Relaxed crystal structures

Ge3AsTe6 (P21/m), relaxed in r2SCAN+D4:
{"group": "P2_1/m", "cell": {"a": 12.707, "b": 4.061, "c": 12.91, "beta": 118.72}, "sites": [["Ge", "2e", 0.0022, 0.25, 0.3382], ["Ge", "2e", 0.355, 0.25, 0.9298], ["Ge", "2e", 0.7903, 0.25, 0.7694], ["As", "2e", 0.3727, 0.25, 0.5291], ["Te", "2e", 0.0011, 0.25, 0.1303], ["Te", "2e", 0.1497, 0.25, 0.6901], ["Te", "2e", 0.3899, 0.25, 0.3332], ["Te", "2e", 0.556, 0.25, 0.1575], ["Te", "2e", 0.7505, 0.25, 0.971], ["Te", "2e", 0.7894, 0.25, 0.5305]]}

HfSe2 (P-3m1), relaxed in optB86b-vdW:
{"group": "P-3m1", "cell": {"a": 3.734, "c": 6.183}, "sites": [["Hf", "1a", 0, 0, 0], ["Se", "2d", "1/3", "2/3", 0.2562]]}

TbGaI (P-3m1), relaxed in r2SCAN+D4:
{"group": "P-3m1", "cell": {"a": 4.167, "c": 11.568}, "sites": [["Tb", "2c", 0, 0, 0.1741], ["Ga", "2d", "1/3", "2/3", 0.0285], ["I", "2d", "1/3", "2/3", 0.6528]]}

La4P2I3 (P-3m1), relaxed in r2SCAN+D4:
{"group": "P-3m1", "cell": {"a": 4.318, "c": 18.762}, "sites": [["La", "2c", 0, 0, 0.2926], ["La", "2d", "1/3", "2/3", 0.1268], ["P", "2d", "1/3", "2/3", 0.793], ["I", "1a", 0, 0, 0], ["I", "2d", "1/3", "2/3", 0.4068]]}

Hf2AsTe2 (R-3m), relaxed in r2SCAN+D4:
{"group": "R-3m", "cell": {"a": 3.884, "c": 30.016}, "sites": [["Hf", "6c", 0, 0, 0.3835], ["As", "3a", 0, 0, 0], ["Te", "6c", 0, 0, 0.2232]]}

Hf2AsTe2 (R-3m), relaxed in optB86b-vdW:
{"group": "R-3m", "cell": {"a": 3.864, "c": 29.503}, "sites": [["Hf", "6c", 0, 0, 0.3842], ["As", "3a", 0, 0, 0], ["Te", "6c", 0, 0, 0.2207]]}

Ce2PI2 (P-3m1), relaxed in r2SCAN+D4:
{"group": "P-3m1", "cell": {"a": 4.283, "c": 10.924}, "sites": [["Ce", "2d", "1/3", "2/3", 0.1449], ["P", "1a", 0, 0, 0], ["I", "2d", "1/3", "2/3", 0.6622]]}

TbGaI (P-3m1), relaxed in optB86b-vdW:
{"group": "P-3m1", "cell": {"a": 4.171, "c": 11.393}, "sites": [["Tb", "2c", 0, 0, 0.1762], ["Ga", "2d", "1/3", "2/3", 0.0297], ["I", "2d", "1/3", "2/3", 0.6485]]}
